Relaxed crystal structures

YMnO3 (Pnma), relaxed in PBE+U:
{"group": "Pbnm", "cell": {"a": 5.336, "b": 5.912, "c": 7.442}, "sites": [["Y", "4c", 0.9825, 0.0836, 0.25], ["Mn", "4b", 0.5, 0, 0], ["O", "4c", 0.1196, 0.4557, 0.25], ["O", "8d", 0.7012, 0.33, 0.0561]]}

Y3Mn5O12 (Pm), relaxed in r2SCAN:
{"group": "Pm", "cell": {"a": 5.912, "b": 3.529, "c": 11.32, "beta": 90.73}, "sites": [["Mn", "1a", 0, 0, 0.02], ["Y", "1b", 0.5032, 0.5, 1.0142], ["Y", "1a", 0.0029, 0, 0.5404], ["Y", "1b", 0.5005, 0.5, 0.493], ["Mn", "1a", 0.3055, 0, 0.2598], ["Mn", "1b", 0.851, 0.5, 0.2661], ["Mn", "1a", 0.6774, 0, 0.774], ["Mn", "1b", 0.1731, 0.5, 0.7738], ["O", "1a", -0.0188, 0, 0.2658], ["O", "1b", 0.494, 0.5, 0.2621], ["O", "1a", 0.0015, 0, 0.7517], ["O", "1b", 0.5037, 0.5, 0.8018], ["O", "1a", 0.2985, 0, 0.0922], ["O", "1a", 0.3165, 0, 0.4231], ["O", "1b", 0.8573, 0.5, 0.1036], ["O", "1b", 0.8539, 0.5, 0.4355], ["O", "1a", 0.6412, 0, 0.6094], ["O", "1a", 0.7124, 0, 0.9425], ["O", "1b", 0.1994, 0.5, 0.6096], ["O", "1b", 0.1329, 0.5, 0.9341]]}

Y2MnO4 (Pbam), relaxed in r2SCAN:
{"group": "Pbam", "cell": {"a": 5.719, "b": 9.285, "c": 3.361}, "sites": [["Mn", "2a", 0, 0, 0], ["Y", "4h", 0.0848, 0.324, 0.5], ["O", "4h", 0.2582, 0.0451, 0.5], ["O", "4g", 0.3657, 0.2898, 0]]}

YMn3O6 (C2/m), relaxed in r2SCAN:
{"group": "C2/m", "cell": {"a": 9.915, "b": 6.843, "c": 3.391, "beta": 91.43}, "sites": [["Y", "2a", 0, 0, 0], ["Mn", "2b", 0, 0.5, 0], ["Mn", "4f", 0.25, 0.25, 0.5], ["O", "4i", 0.1596, 0, 0.524], ["O", "8j", 0.1241, 0.3012, 0.0815]]}

YMnO3 (P21/m), relaxed in r2SCAN:
{"group": "P2_1/m", "cell": {"a": 3.193, "b": 7.016, "c": 5.461, "beta": 114.34}, "sites": [["Mn", "2a", 0, 0, 0], ["Y", "2e", 0.2255, 0.25, 0.5131], ["O", "2e", 0.9444, 0.25, 0.8467], ["O", "4f", 0.5846, 0.0564, 0.2811]]}

Y3Mn5O12 (Pm), relaxed in r2SCAN:
{"group": "Pm", "cell": {"a": 5.502, "b": 7.473, "c": 5.252, "beta": 91.9}, "sites": [["Mn", "1a", 0.072, 0, 0.982], ["Y", "1a", 0.5983, 0, 0.496], ["Y", "1b", 0.4601, 0.5, 0.4669], ["Y", "1b", 0.958, 0.5, 0.0007], ["Mn", "2c", 0.0321, 0.2459, 0.4862], ["Mn", "2c", 0.5177, 0.2461, -0.0175], ["O", "1a", 0.467, 0, 0.0763], ["O", "1a", 0.9979, 0, 0.3694], ["O", "1b", 0.0532, 0.5, 0.5893], ["O", "1b", 0.5552, 0.5, 0.8899], ["O", "2c", 0.3455, 0.2089, 0.662], ["O", "2c", 0.8484, 0.1922, 0.7821], ["O", "2c", 0.7256, 0.2967, 0.2875], ["O", "2c", 0.2195, 0.3102, 0.1956]]}

YMn3O6 (Pban), relaxed in r2SCAN:
{"group": "Pban", "origin": 1, "cell": {"a": 9.896, "b": 6.847, "c": 3.368}, "sites": [["Y", "2a", 0, 0, 0], ["Mn", "2b", 0, 0.5, 0], ["Mn", "4f", 0.25, 0.25, 0.5], ["O", "4h", 0.1607, 0, 0.5], ["O", "8m", 0.1241, 0.3035, 0.0857]]}

YMn2O4 (P-1), relaxed in r2SCAN:
{"group": "P-1", "cell": {"a": 3.177, "b": 5.472, "c": 9.915, "alpha": 87.61, "beta": 98.1, "gamma": 112.75}, "sites": [["Mn", "1a", 0, 0, 0], ["Mn", "1g", 0, 0.5, 0.5], ["Mn", "2i", 0.1966, 0.0226, 0.3646], ["Y", "2i", 0.3212, 0.5281, 0.1739], ["O", "2i", 0.0202, 0.8489, 0.1764], ["O", "2i", 0.4377, 0.2329, 0.5649], ["O", "2i", 0.2081, 0.6593, 0.6776], ["O", "2i", 0.604, 0.2809, 0.0448]]}
